Relaxed structures from a DFT study of these cases:
- solid Zn(C14H24N)(C5Me5) (C14H24N has SMILES Cc1c(C)c(C)[c-](CCCN(C)C)c1C); molecular crystal, 4 formula units per primitive cell
- gaseous Zn(C14H24N)(C5Me5) (C14H24N has SMILES Cc1c(C)c(C)[c-](CCCN(C)C)c1C); 4 formula units per primitive cell

They can include metastable forms, forms that only their symmetry keeps from distorting, and reference structures, such as a clean host or a free molecule. Many lattices were held, and may come from another functional.

The crystal (ZnC24H39N), relaxed in rev-vdW-DF2 with the lattice free:
{"group": "P2_1/c", "cell": {"a": 8.434, "b": 16.371, "c": 16.215, "beta": 101.54}, "sites": [["C", "4e", 0.0455, 0.6653, 0.3364], ["C", "4e", 0.0496, 0.0192, 0.3252], ["C", "4e", 0.0569, 0.6677, 0.9235], ["C", "4e", 0.0612, 0.0625, 0.7874], ["C", "4e", 0.0679, 0.066, 0.4059], ["C", "4e", 0.0915, 0.0254, 0.714], ["C", "4e", 0.1031, 0.541, 0.704], ["C", "4e", 0.1482, 0.5301, 0.6186], ["C", "4e", 0.1676, 0.0114, 0.276], ["C", "4e", 0.1793, 0.1072, 0.8536], ["C", "4e", 0.1804, 0.6074, 0.5711], ["C", "4e", 0.1971, 0.7128, 0.368], ["C", "4e", 0.1972, 0.699, 0.8861], ["C", "4e", 0.2233, 0.7213, 0.1557], ["C", "4e", 0.2438, 0.0312, 0.68], ["C", "4e", 0.3215, 0.0595, 0.2866], ["C", "4e", 0.3347, 0.6521, 0.6122], ["C", "4e", 0.353, 0.6834, 0.3931], ["C", "4e", 0.3626, 0.2415, 0.0429], ["C", "4e", 0.3662, 0.6794, 0.9272], ["C", "4e", 0.4111, 0.5975, 0.3865], ["C", "4e", 0.4198, 0.598, 0.9652], ["C", "4e", 0.458, 0.7497, 0.9286], ["C", "4e", 0.4862, 0.7326, 0.725], ["H", "4e", 0.0275, 0.1586, 0.1142], ["H", "4e", 0.034, 0.1959, 0.2173], ["H", "4e", 0.0503, 0.5774, 0.0774], ["H", "4e", 0.0505, 0.0052, 0.0778], ["H", "4e", 0.0535, 0.7003, 0.9829], ["H", "4e", 0.0605, 0.1782, 0.619], ["H", "4e", 0.0663, 0.6019, 0.937], ["H", "4e", 0.0701, 0.6036, 0.3153], ["H", "4e", 0.0752, 0.6489, 0.5616], ["H", "4e", 0.0977, 0.7386, 0.1287], ["H", "4e", 0.1261, 0.126, 0.4019], ["H", "4e", 0.1421, 0.0336, 0.4602], ["H", "4e", 0.1536, 0.1732, 0.8572], ["H", "4e", 0.181, 0.0817, 0.9171], ["H", "4e", 0.195, 0.5902, 0.5072], ["H", "4e", 0.2232, 0.6802, 0.2093], ["H", "4e", 0.2325, 0.0727, 0.6253], ["H", "4e", 0.2571, 0.009, 0.1258], ["H", "4e", 0.2743, 0.6894, 0.1066], ["H", "4e", 0.2798, 0.529, 0.1589], ["H", "4e", 0.303, 0.2232, 0.0951], ["H", "4e", 0.3032, 0.1166, 0.2491], ["H", "4e", 0.3034, 0.1022, 0.8423], ["H", "4e", 0.3051, 0.2013, 0.5165], ["H", "4e", 0.3145, 0.5577, 0.3525], ["H", "4e", 0.3317, 0.1937, 0.9943], ["H", "4e", 0.3461, 0.0534, 0.7281], ["H", "4e", 0.3587, 0.5472, 0.927], ["H", "4e", 0.3663, 0.0775, 0.3527], ["H", "4e", 0.3788, 0.6906, 0.5651], ["H", "4e", 0.3919, 0.5909, 0.0288], ["H", "4e", 0.4198, 0.0257, 0.2663], ["H", "4e", 0.4294, 0.6064, 0.6356], ["H", "4e", 0.4418, 0.1803, 0.746], ["H", "4e", 0.4488, 0.0888, 0.528], ["H", "4e", 0.4532, 0.2396, 0.3229], ["H", "4e", 0.4558, 0.5702, 0.4494], ["H", "4e", 0.478, 0.7224, 0.2741], ["H", "4e", 0.4863, 0.0946, 0.1465], ["N", "4e", 0.3213, 0.7055, 0.6853], ["Zn", "4e", 0.2, 0.6429, 0.7737]]}

A free molecule (24 C, 39 H, 1 N and 1 Zn atoms), relaxed in rev-vdW-DF2:
65
pbc="F F F"
H 3.366 0.379 3.569
H 4.009 -0.943 2.566
H 3.277 -1.301 4.132
H 1.611 -4.164 1.582
H 3.127 -3.233 1.581
H 2.359 -3.664 3.112
H -4.109 1.294 1.097
H -3.616 2.903 0.529
H -4.883 2.001 -0.328
H -3.932 -2.023 -1.243
H -5.057 -0.652 -1.23
H -4.235 -1.125 0.261
H 0.258 1.69 3.78
H 0.474 2.282 2.127
H 1.894 1.933 3.139
H -1.494 -2.477 0.18
H -0.314 -3.762 0.529
H -1.509 -3.293 1.754
H -1.941 3.838 -0.379
H -1.283 3.773 -2.024
H -0.247 3.394 -0.637
H -2.061 -2.492 -2.301
H -0.504 -1.83 -2.823
H -1.966 -1.513 -3.775
H -1.768 -0.454 3.193
H -2.431 -0.57 1.541
H -1.841 0.988 2.144
H -0.731 1.983 -3.729
H -0.122 0.335 -3.851
H 1.663 2.062 -3.91
H 1.274 2.57 -2.272
H 2.774 1.179 0.835
H 2.212 2.368 -0.371
H 3.816 1.594 -0.578
H 2.897 -1.101 0.362
H 3.919 -0.846 -1.102
H 2.374 -1.758 -1.211
H 3.255 0.849 -2.702
H 1.955 -0.338 -2.96
C 1.84 -0.81 2.593
C 1.354 -2.069 2.051
C -2.882 1.267 -0.688
C -2.971 -0.084 -1.166
C 0.887 0.167 2.377
C 0.102 -1.868 1.505
C -1.693 1.834 -1.149
C -1.842 -0.367 -1.936
Zn 0.02 0.163 -0.272
C 3.182 -0.655 3.242
C 2.144 -3.341 2.078
C -3.914 1.899 0.194
C -4.094 -1.017 -0.83
C 0.884 1.581 2.874
C -0.843 -2.898 0.963
C -1.269 3.27 -1.038
C -1.58 -1.605 -2.742
C -1.65 -0.095 2.151
C -0.249 -0.436 1.654
C -0.984 0.824 -1.945
C -0.174 1.204 -3.172
C 1.26 1.7 -2.948
C 2.775 1.435 -0.232
C 2.881 -0.916 -0.717
C 2.201 0.607 -2.446
N 2.143 0.334 -0.986

A free molecule (24 C, 39 H, 1 N and 1 Zn atoms), relaxed in rev-vdW-DF2:
65
pbc="F F F"
H 4.097 3.14 1.048
H 4.323 1.466 0.503
H 3.756 1.807 2.155
H 0.4 4.058 2.851
H 1.758 3.019 3.344
H 2.056 4.444 2.345
H -0.262 -1.86 -4.841
H 0.429 -0.334 -4.274
H 1.288 -1.858 -3.971
H -2.03 0.498 -3.974
H -3.523 0.055 -3.117
H -2.862 -1.014 -4.368
H 3.486 0.295 -1.165
H 2.776 1.362 -2.392
H 1.96 -0.153 -1.962
H -2.169 2.411 0.671
H -1.462 3.563 1.825
H -1.562 3.973 0.103
H 1.078 -3.968 -1.059
H 1.933 -2.504 -0.538
H 1.89 -2.939 -2.253
H -3.451 -1.012 0.532
H -4.189 -1.986 -0.753
H -4.007 -0.235 -0.961
H -0.059 1.219 -2.662
H 0.034 2.95 -2.242
H -1.428 2.003 -1.856
H -1.118 -4.088 0.036
H -2.309 -3.081 0.854
H -0.532 -3.992 2.357
H 0.692 -3.049 1.513
H 1.718 0.424 2.358
H 1.837 -1.321 2.028
H 1.493 -0.767 3.7
H -1.869 0.508 2.846
H -0.343 1.437 2.895
H -0.72 0.253 4.202
H -0.397 -2.117 3.751
H -1.812 -1.77 2.731
C 2.255 2.092 0.61
C 1.166 2.795 1.266
C -0.449 -1.558 -2.71
C -1.782 -1.069 -2.495
C 1.757 1.414 -0.485
C -0.006 2.546 0.578
C 0.017 -2.141 -1.529
C -2.158 -1.345 -1.18
Zn -0.328 -0.19 0.119
C 3.671 2.122 1.098
C 1.346 3.615 2.507
C 0.289 -1.398 -4.003
C -2.587 -0.347 -3.531
C 2.531 0.691 -1.546
C -1.358 3.147 0.81
C 1.287 -2.917 -1.334
C -3.51 -1.133 -0.562
C -0.329 1.961 -1.899
C 0.291 1.634 -0.544
C -1.034 -2.02 -0.515
C -1.254 -3.104 0.525
C -0.377 -3.061 1.783
C 1.314 -0.561 2.625
C -0.804 0.468 3.117
C -0.716 -1.897 2.71
N -0.133 -0.583 2.327
